Relaxed structures: Pnma PtSi(101) on C2/c CaGa4O7(110)

3 cells of PtSi(101) on 2 of CaGa4O7(110), with [1-1-1] along [1-12]; the film is strained by +3.2% and −3.8% in the plane and +0.6% along its normal. The learned potential PET-MAD placed the film on the substrate, for up to three pairs of terminations. DFT then relaxed up to 6 Å on each side of the interface, with the rest of the substrate held and the rest of the film rigid, and the same atoms of each slab alone.

The interface (12 Ca, 48 Ga, 84 O, 36 Pt and 36 Si atoms), relaxed in r2SCAN+rVV10:
216
Lattice="3.9362 7.8005 0 -7.3011 7.8005 0 0 0 48" pbc="T T F"
O -2.356 6.097 7.039
O -4.038 13.897 7.039
Ga -0.853 5.439 7.652
O -4.722 9.765 7.732
O 0.896 9.765 7.732
Ga -2.536 13.24 7.652
O -5.224 6.653 7.975
O 0.395 6.653 7.975
Ca -6.477 8.629 8.152
Ca -0.859 8.629 8.152
O -0.76 3.865 8.514
Ga -3.505 6.284 8.465
Ga 2.114 6.284 8.465
O -2.443 11.666 8.514
Ga -2.488 3.064 8.963
Ga -4.17 10.865 8.963
O -3.587 4.598 9.335
O 2.031 4.598 9.335
O -2.596 7.569 9.39
O 3.022 7.569 9.39
Ga 0.437 3.843 9.983
Ga -1.245 11.643 9.983
O 0.767 2.062 10.147
O -0.915 9.863 10.147
O -2.018 2.489 10.665
O -3.701 10.289 10.665
Ga -3.188 8.533 10.797
Ga 2.43 8.533 10.797
O -4.833 7.767 11.346
O 0.786 7.767 11.346
O -0.192 4.8 11.367
O -1.875 12.601 11.367
Ga -5.997 9.16 11.751
Ga -0.378 9.16 11.751
O -0.354 0.642 12.272
Ga -4.955 6.132 12.257
Ga 0.664 6.132 12.257
O -2.037 8.443 12.272
Ca -1.96 3.85 12.557
Ca -3.643 11.65 12.557
O -3.227 5.764 12.748
O 2.391 5.764 12.748
O -5.411 10.242 13.067
O 0.207 10.242 13.067
Ga -2.146 7.047 13.528
Ga 3.473 7.047 13.528
O -6.036 6.465 13.721
O -0.418 6.465 13.721
O -0.693 3.424 14.434
O -2.376 11.224 14.434
Ga 1.034 2.841 14.627
Ga -0.648 10.642 14.627
O -3.001 7.447 15.088
O 2.618 7.447 15.088
O -3.503 4.124 15.407
O -5.185 11.925 15.407
Ca -4.77 6.039 15.597
Ca 0.849 6.039 15.597
Ga -1.775 3.757 15.898
O -6.376 9.246 15.883
O -0.757 9.246 15.883
Ga -3.458 11.557 15.898
Ga -2.408 8.514 16.418
Ga 3.211 8.514 16.418
O -1.884 2.123 16.823
O -0.92 5.11 16.771
O -3.567 9.924 16.823
O -2.602 12.91 16.771
Ga -5.217 9.184 17.349
Ga 0.402 9.184 17.349
O -4.77 7.409 17.5
O 0.849 7.409 17.5
O -1.96 7.808 18.054
O 3.658 7.808 18.054
Ga -1.513 6.032 18.205
Ga -3.195 13.833 18.205
O -3.163 5.293 18.73
O 2.455 5.293 18.73
O -5.81 10.107 18.782
O -0.192 10.107 18.782
Ga -4.322 6.703 19.136
Ga 1.296 6.703 19.136
Ga -3.272 3.66 19.655
O -0.354 5.971 19.67
Ga -4.955 11.46 19.655
O -2.036 13.771 19.67
Ca -0.278 1.378 19.956
Ca -1.96 9.178 19.956
O -1.545 3.292 20.147
O -3.227 11.093 20.147
O -3.729 7.77 20.465
O 1.89 7.77 20.465
Ga -0.463 4.575 20.927
Ga -2.145 12.376 20.927
O 1.265 3.993 21.119
O -0.418 11.793 21.119
O -6.312 8.752 21.832
O -0.693 8.752 21.832
Ga -4.584 8.17 22.025
Ga 1.034 8.17 22.025
O -1.318 4.974 22.486
O -3.001 12.775 22.486
O -3.503 9.453 22.805
O 2.116 9.453 22.805
Ca -3.087 3.567 22.996
Ca -4.77 11.367 22.996
O -4.695 6.753 23.244
Ga -0.092 1.29 23.295
O 0.94 6.78 23.296
Ga -1.774 9.087 23.278
Ga -0.701 6.017 23.833
Ga -2.403 13.831 23.817
O -0.976 10.479 24.118
O 0.704 2.686 24.151
O -1.837 7.458 24.196
O 3.756 7.458 24.233
Ga -3.491 6.711 24.659
O -3.025 4.957 24.838
Ga 2.097 6.728 24.761
O -4.739 12.752 24.881
O -0.262 5.369 25.503
O -1.966 13.121 25.451
Ga 0.135 3.567 25.624
Ga -1.545 11.336 25.594
O -4.062 7.638 26.071
O -1.495 2.895 26.242
O 1.528 7.633 26.213
O -3.157 10.574 26.226
Ga -2.683 4.299 26.506
Ga -4.338 11.987 26.484
O -0.303 11.203 26.931
O 1.357 3.444 27.014
Ga -3.193 8.887 27.075
Ga 2.32 9.026 27.119
Ca -5.94 6.869 27.272
Ca -0.278 6.879 27.439
O 0.131 0.964 27.516
O -2.281 5.534 27.797
O -1.53 8.749 27.789
O -3.741 13.095 27.807
O -4.593 8.678 28.316
Ga -6.109 9.989 28.424
O 1.135 9.129 28.513
Ga -0.462 10.172 28.53
Si -3.713 12.793 29.44
Si -2.573 5.439 29.466
Si -4.55 8.161 29.979
Pt -2.26 7.696 30.427
Pt -4.751 10.816 30.374
Pt -0.429 11.81 30.38
Si -0.01 3.133 30.541
Pt -0.442 5.479 30.491
Pt 2.106 9.163 30.529
Pt -2.501 14.462 30.491
Si -2.352 10.344 31.024
Si 0.296 7.657 31.222
Si 3.088 7.479 31.887
Si 0.577 10.333 31.904
Si -1.787 12.89 32.035
Si -3.183 7.255 32.519
Si -5.533 9.918 32.454
Si -0.732 4.662 32.661
Pt -0.663 2.265 32.836
Pt -1.283 8.826 32.803
Pt -3.169 4.908 32.906
Pt 1.217 6.144 32.896
Pt -5.539 7.596 32.938
Pt -3.632 11.347 32.951
Pt 3.069 7.652 34.392
Pt 0.662 10.207 34.367
Pt 1.15 3.71 34.456
Pt -1.303 6.338 34.486
Pt -3.692 8.915 34.509
Pt -1.796 12.851 34.455
Si 0.593 7.829 34.551
Si -1.821 10.45 34.585
Si -4.285 13.051 34.576
Si -0.756 2.241 35.264
Si -3.189 4.841 35.264
Si -5.623 7.441 35.264
Si -0.332 4.796 36.057
Si -2.766 7.397 36.057
Si -5.199 9.997 36.057
Si 2.3 6.994 36.724
Si -0.133 9.594 36.724
Si -2.567 12.194 36.724
Pt 0.22 0.727 36.87
Pt -2.213 3.327 36.87
Pt 2.272 4.616 36.943
Pt -4.647 5.927 36.87
Pt -0.162 7.216 36.943
Pt -2.596 9.816 36.943
Pt -0.327 4.78 38.435
Pt -2.761 7.38 38.435
Pt -5.195 9.981 38.435
Pt 1.764 8.695 38.478
Pt -0.67 11.296 38.478
Pt -3.104 13.896 38.478
Si -0.279 2.419 38.75
Si -2.712 5.019 38.75
Si -5.146 7.62 38.75
Si -0.016 7.219 39.382
Si -2.45 9.819 39.382
Si -4.884 12.419 39.382
Si 2.834 7.194 40.321
Si 0.401 9.794 40.321
Si -2.033 12.394 40.321
Pt 0.976 5.705 40.833
Pt -1.457 8.306 40.833
Pt -3.891 10.906 40.833
Pt -0.911 1.838 40.902
Pt -3.345 4.438 40.902
Pt -5.779 7.039 40.902
Si -0.953 4.239 40.962
Si -3.387 6.84 40.962
Si -5.82 9.44 40.962

The strained slab of Pnma PtSi(101) alone (36 Pt and 36 Si atoms), relaxed in r2SCAN+rVV10:
72
Lattice="3.9362 7.8005 0 -7.3011 7.8005 0 0 0 24" pbc="T T F"
Si -5.2 8.041 6.393
Si -0.012 2.912 6.803
Pt -0.2 5.326 6.832
Si -2.575 5.61 6.772
Pt -2.936 8.001 6.787
Pt -3.012 14.332 6.838
Pt -4.905 10.325 6.88
Pt 2.047 9.143 6.976
Pt -0.515 11.822 6.957
Si 2.486 5.023 7.453
Si 0.212 7.634 7.512
Si -2.329 10.297 7.477
Si 0.503 10.242 8.308
Si 2.968 7.587 8.405
Si -2.001 12.894 8.354
Si -0.739 4.669 8.986
Si -3.229 7.253 8.977
Si -5.626 9.814 9.024
Pt -1.304 8.722 9.175
Pt -0.705 2.318 9.317
Pt -3.101 4.893 9.305
Pt 1.174 6.11 9.319
Pt -5.622 7.463 9.335
Pt -3.758 11.377 9.272
Pt 3.081 7.636 10.833
Pt 0.621 10.219 10.776
Pt -1.787 12.797 10.806
Pt 1.161 3.718 10.911
Pt -1.259 6.332 10.902
Pt -3.705 8.927 10.884
Si 0.607 7.846 11.02
Si -1.824 10.421 11.003
Si -4.253 13.043 11.037
Si -0.744 2.248 11.688
Si -3.178 4.849 11.688
Si -5.612 7.449 11.688
Si -0.32 4.804 12.48
Si -2.754 7.404 12.48
Si -5.188 10.005 12.48
Si 2.312 7.002 13.147
Si -0.122 9.602 13.147
Si -2.555 12.202 13.147
Pt 0.232 0.735 13.293
Pt -2.202 3.335 13.293
Pt -4.636 5.935 13.293
Pt 2.283 4.624 13.366
Pt -0.151 7.224 13.366
Pt -2.584 9.824 13.366
Pt -0.316 4.788 14.858
Pt -2.749 7.388 14.858
Pt 1.775 8.703 14.901
Pt -5.183 9.989 14.858
Pt -0.658 11.303 14.901
Pt -3.092 13.903 14.901
Si -0.267 2.427 15.173
Si -2.701 5.027 15.173
Si -5.134 7.628 15.173
Si -0.005 7.227 15.805
Si -2.438 9.827 15.805
Si -4.872 12.427 15.805
Si 2.846 7.202 16.744
Si 0.412 9.802 16.744
Si -2.022 12.402 16.744
Pt -0.9 1.846 17.325
Pt -3.333 4.446 17.325
Pt 0.988 5.713 17.256
Pt -5.767 7.046 17.325
Pt -1.446 8.313 17.256
Pt -3.88 10.914 17.256
Si -0.941 4.247 17.385
Si -3.375 6.847 17.385
Si -5.809 9.447 17.385
